Relaxed surfaces of In2HfO5 (Pnma)

Miller indices refer to the conventional cell with roughly a = 7.4 Å, b = 3.7 Å, c = 15.5 Å. A slab's termination, or an adsorbate's site, needn't be the most stable one. Unless it was free, the lattice is the bulk crystal's, which may come from another functional.

A (013) slab (16 Hf, 32 In and 80 O atoms), relaxed in r2SCAN:
128
Lattice="7.367 0 0 0 18.7971 0 0 0 25.9437" pbc="T T F"
O 3.451 1.016 7.024
O 0.233 10.414 7.024
O 2.171 7.629 7.823
O 1.513 17.028 7.823
O 6.381 1.551 7.892
O 4.669 10.95 7.892
Hf 4.46 2.368 8.101
O 6.195 7.906 8.115
Hf 6.59 11.767 8.101
O 4.856 17.304 8.115
O 0.363 4.854 8.18
O 3.32 14.252 8.18
O 2.713 3.537 8.344
Hf 0.684 8.952 8.278
O 0.971 12.936 8.344
Hf 2.999 18.35 8.278
In 2.295 5.62 8.617
In 4.185 8.741 8.582
In 1.389 15.019 8.617
In 6.865 18.14 8.582
In 0.633 2.717 8.662
In 3.05 12.115 8.662
In 6.059 5.847 8.873
In 4.991 15.245 8.873
O 1.222 0.587 9.207
O 2.462 9.986 9.207
O 5.419 3.785 9.366
O 4.106 6.533 9.37
O 5.632 13.183 9.366
O 6.944 15.931 9.37
O 3.995 1.172 9.51
O 7.055 10.571 9.51
O 0.524 8.312 10.239
O 3.16 17.711 10.239
O 4.702 8.94 10.723
O 6.348 18.339 10.723
O 1.883 5.384 10.757
O 1.801 14.783 10.757
O 0.531 2.762 10.878
O 3.152 12.16 10.878
O 6.359 5.885 11.044
O 4.691 15.283 11.044
Hf 4.473 0.393 11.261
Hf 6.577 9.791 11.261
In 0.793 0.554 11.424
In 2.89 9.952 11.424
In 6.022 3.741 11.472
In 4.337 6.674 11.541
In 5.028 13.14 11.472
In 6.714 16.073 11.541
Hf 0.801 6.871 11.551
Hf 2.883 16.27 11.551
In 2.378 3.489 11.696
In 1.306 12.888 11.696
O 2.732 1.343 12.095
O 0.952 10.742 12.095
O 5.516 1.801 12.204
O 2.604 7.805 12.204
O 5.535 11.2 12.204
O 1.08 17.204 12.204
O 4.134 4.528 12.252
O 6.917 13.927 12.252
O 6.793 8.305 12.519
O 4.258 17.703 12.519
O 0.574 6.288 13.424
O 3.109 15.686 13.424
O 0.45 0.666 13.691
O 1.832 3.393 13.74
O 4.763 6.787 13.74
O 3.233 10.065 13.691
O 1.851 12.791 13.74
O 6.287 16.186 13.74
O 6.415 3.851 13.849
O 4.635 13.25 13.849
In 6.061 1.705 14.247
In 4.989 11.103 14.247
Hf 6.566 7.722 14.393
In 3.03 7.919 14.403
Hf 4.484 17.12 14.393
In 0.653 17.317 14.403
In 2.339 1.453 14.472
In 4.477 4.64 14.52
In 1.345 10.851 14.472
In 6.574 14.039 14.52
Hf 0.79 4.801 14.682
Hf 2.894 14.2 14.682
O 1.008 8.708 14.9
O 2.675 18.107 14.9
O 4.215 2.433 15.066
O 6.836 11.831 15.066
O 2.664 5.652 15.221
O 5.484 9.209 15.187
O 1.019 15.051 15.221
O 5.566 18.607 15.187
O 6.843 6.281 15.704
O 4.207 15.679 15.704
O 0.312 4.022 16.434
O 3.372 13.42 16.434
O 1.735 1.41 16.577
O 3.261 8.06 16.574
O 1.948 10.808 16.577
O 0.423 17.459 16.574
O 4.905 4.607 16.737
O 6.145 14.006 16.737
In 1.308 8.746 17.07
In 2.376 18.145 17.07
In 4.317 2.478 17.281
In 5.072 8.973 17.327
In 6.734 11.876 17.281
In 5.978 18.371 17.327
In 3.182 5.851 17.362
In 0.502 15.25 17.362
O 6.396 1.657 17.6
O 4.654 11.055 17.6
Hf 6.683 5.641 17.665
Hf 4.368 15.039 17.665
O 4.047 0.341 17.763
Hf 0.777 2.826 17.842
O 1.172 6.687 17.829
O 7.004 9.739 17.763
Hf 2.907 12.224 17.842
O 2.511 16.085 17.829
O 2.698 3.643 18.052
O 5.196 6.964 18.121
O 0.986 13.041 18.052
O 5.854 16.362 18.121
O 7.134 4.178 18.92
O 3.916 13.577 18.92

A (101) slab (8 Hf, 16 In and 40 O atoms), relaxed in r2SCAN:
64
Lattice="3.6293 0 0 0 17.0017 0 0 0 27.9996" pbc="T T F"
O 2.722 4.65 7.01
O 0.907 7.035 7.547
Hf 0.907 5.099 7.65
O 0.907 9.635 7.725
O 2.722 11.936 7.83
In 2.722 8.435 7.898
Hf 0.907 11.611 8.528
O 0.907 16.023 9.094
O 2.722 2.139 9.299
O 0.907 4.899 9.618
O 0.907 13.376 9.682
In 2.722 14.988 9.672
In 0.907 1.002 9.898
O 2.722 7.917 9.965
O 0.907 10.652 10.299
In 2.722 3.679 10.726
In 0.907 6.752 10.847
O 2.722 0.007 10.989
In 2.722 9.734 11.18
O 0.907 2.64 11.479
O 2.722 5.679 11.607
O 2.722 14.217 11.699
In 0.907 12.902 11.826
O 0.907 8.571 12.11
O 2.722 11.534 12.301
Hf 2.722 16.146 12.764
O 0.907 15.601 13.176
O 2.722 3.548 13.507
O 0.907 6.155 13.546
In 0.907 2.245 13.568
Hf 2.722 5.468 13.813
O 2.722 0.907 13.879
O 0.907 12.902 14.12
Hf 0.907 8.341 14.187
In 2.722 11.565 14.431
O 2.722 7.655 14.453
O 0.907 10.262 14.493
O 2.722 15.21 14.824
Hf 0.907 14.665 15.235
O 0.907 2.275 15.699
O 2.722 5.239 15.889
In 2.722 0.908 16.174
O 0.907 16.595 16.3
O 0.907 8.13 16.393
O 2.722 11.17 16.521
In 0.907 4.075 16.819
O 0.907 13.803 17.01
In 2.722 7.058 17.153
In 0.907 10.13 17.274
O 2.722 3.157 17.7
O 0.907 5.893 18.035
In 2.722 12.807 18.102
O 2.722 0.433 18.318
In 0.907 15.824 18.328
O 2.722 8.91 18.382
O 0.907 11.671 18.7
O 2.722 14.788 18.905
Hf 2.722 2.199 19.471
In 0.907 5.375 20.102
O 0.907 1.874 20.17
O 2.722 4.175 20.274
Hf 2.722 8.711 20.349
O 2.722 6.775 20.452
O 0.907 9.16 20.99

A (100) slab (8 Hf, 16 In and 40 O atoms), relaxed in r2SCAN:
64
Lattice="3.6293 0 0 0 15.3227 0 0 0 31.5176" pbc="T T F"
O 2.722 2.261 7.656
In 0.907 3.383 7.969
O 2.722 4.873 8.142
O 0.907 15.269 9.226
O 0.907 7.092 9.252
In 2.722 1.056 9.429
Hf 2.722 6.345 9.418
O 0.907 2.702 9.935
O 2.722 8.492 10.332
O 2.722 12.81 10.767
In 0.907 13.978 10.883
Hf 0.907 8.705 11.069
O 2.722 5.462 11.187
O 2.722 0.143 11.413
In 0.907 3.917 11.583
O 0.907 10.462 11.848
O 2.722 2.988 12.296
In 2.722 11.642 12.472
O 0.907 7.643 12.72
O 0.907 12.982 13.027
Hf 2.722 1.208 13.124
O 0.907 4.957 13.447
In 2.722 6.171 13.385
O 0.907 0.661 13.538
O 2.722 10.423 14.253
In 0.907 8.958 14.601
Hf 0.907 14.126 14.694
O 2.722 14.809 14.713
O 2.722 7.699 14.861
O 2.722 2.337 15.027
In 0.907 3.657 15.266
O 2.722 4.946 15.519
O 0.907 12.607 15.999
In 2.722 11.318 16.251
O 0.907 9.998 16.491
O 0.907 0.037 16.657
Hf 2.722 6.464 16.824
O 0.907 7.147 16.805
In 2.722 1.297 16.917
O 0.907 2.762 17.265
O 2.722 8.322 17.979
O 2.722 12.618 18.071
In 0.907 13.832 18.133
Hf 0.907 8.869 18.394
O 2.722 5.321 18.49
O 2.722 15.304 18.798
In 0.907 3.98 19.045
O 0.907 10.65 19.222
O 2.722 2.801 19.67
In 2.722 11.578 19.934
O 0.907 7.804 20.105
O 0.907 13.124 20.33
Hf 2.722 1.043 20.448
In 2.722 6.317 20.635
O 0.907 5.148 20.75
O 0.907 0.831 21.186
O 2.722 10.363 21.583
In 0.907 8.718 22.089
Hf 0.907 14.006 22.099
O 2.722 7.608 22.292
O 2.722 14.753 22.266
O 0.907 12.534 23.376
In 2.722 11.044 23.549
O 0.907 9.922 23.862

A (011) slab (12 Hf, 24 In and 60 O atoms), relaxed in r2SCAN:
96
Lattice="7.367 0 0 0 15.7466 0 0 0 25.1192" pbc="T T F"
O 2.154 6.116 7.707
O 1.529 13.989 7.707
O 6.133 6.545 7.763
Hf 0.716 7.665 7.8
O 4.918 14.418 7.763
Hf 2.968 15.539 7.8
O 3.986 1.509 7.911
O 7.065 9.383 7.911
O 1.135 0.799 8.208
In 4.104 7.258 8.197
O 2.549 8.672 8.208
In 6.946 15.131 8.197
O 0.405 3.772 8.951
O 3.279 11.645 8.951
In 2.285 4.622 9.211
In 1.398 12.495 9.211
In 6.15 4.98 9.297
In 4.9 12.853 9.297
O 4.135 5.651 9.603
O 6.915 13.524 9.603
O 0.409 7.587 9.659
O 3.275 15.46 9.659
O 6.275 0.571 9.931
Hf 4.424 1.692 9.864
O 4.776 8.444 9.931
Hf 6.626 9.565 9.864
In 0.628 1.941 10.082
In 3.056 9.815 10.082
O 2.668 2.778 10.296
O 1.015 10.652 10.296
O 5.505 3.258 10.473
O 5.545 11.131 10.473
O 1.857 5.329 11.203
O 1.827 13.202 11.203
O 6.374 5.827 11.306
O 4.677 13.7 11.306
In 4.356 6.741 11.513
Hf 0.815 6.975 11.514
In 6.695 14.614 11.513
Hf 2.868 14.848 11.514
O 1.08 0.175 11.662
O 4.117 0.864 11.687
O 2.603 8.048 11.662
O 6.933 8.737 11.687
O 0.448 2.86 12.229
O 3.235 10.734 12.229
In 6.041 4.048 12.515
In 5.01 11.921 12.515
In 2.357 3.826 12.604
In 1.326 11.699 12.604
O 4.132 5.013 12.891
O 6.919 12.886 12.891
O 0.434 7.009 13.432
O 3.25 14.883 13.432
O 4.764 7.698 13.457
O 6.287 15.572 13.457
Hf 4.499 0.898 13.605
In 0.672 1.132 13.607
Hf 6.552 8.772 13.605
In 3.011 9.006 13.607
O 2.69 2.047 13.813
O 0.993 9.92 13.813
O 5.54 2.544 13.917
O 5.51 10.418 13.917
O 1.821 4.616 14.646
O 1.862 12.489 14.646
O 6.352 5.095 14.823
O 4.699 12.968 14.823
In 4.311 5.932 15.037
In 6.739 13.805 15.037
O 2.591 7.302 15.188
O 1.092 15.176 15.188
Hf 0.741 6.182 15.255
Hf 2.943 14.055 15.255
O 4.092 0.286 15.46
O 0.452 2.223 15.516
O 6.958 8.16 15.46
O 3.231 10.096 15.516
In 2.467 2.894 15.822
In 1.217 10.767 15.822
In 5.968 3.252 15.908
In 5.082 11.125 15.908
O 4.088 4.102 16.169
O 6.962 11.975 16.169
In 0.421 0.616 16.922
O 4.818 7.074 16.911
In 3.263 8.489 16.922
O 6.232 14.948 16.911
O 0.302 6.364 17.209
O 3.381 14.237 17.209
Hf 4.399 0.208 17.319
Hf 6.651 8.081 17.319
O 2.449 1.329 17.356
O 5.838 1.757 17.412
O 1.234 9.202 17.356
O 5.213 9.631 17.412
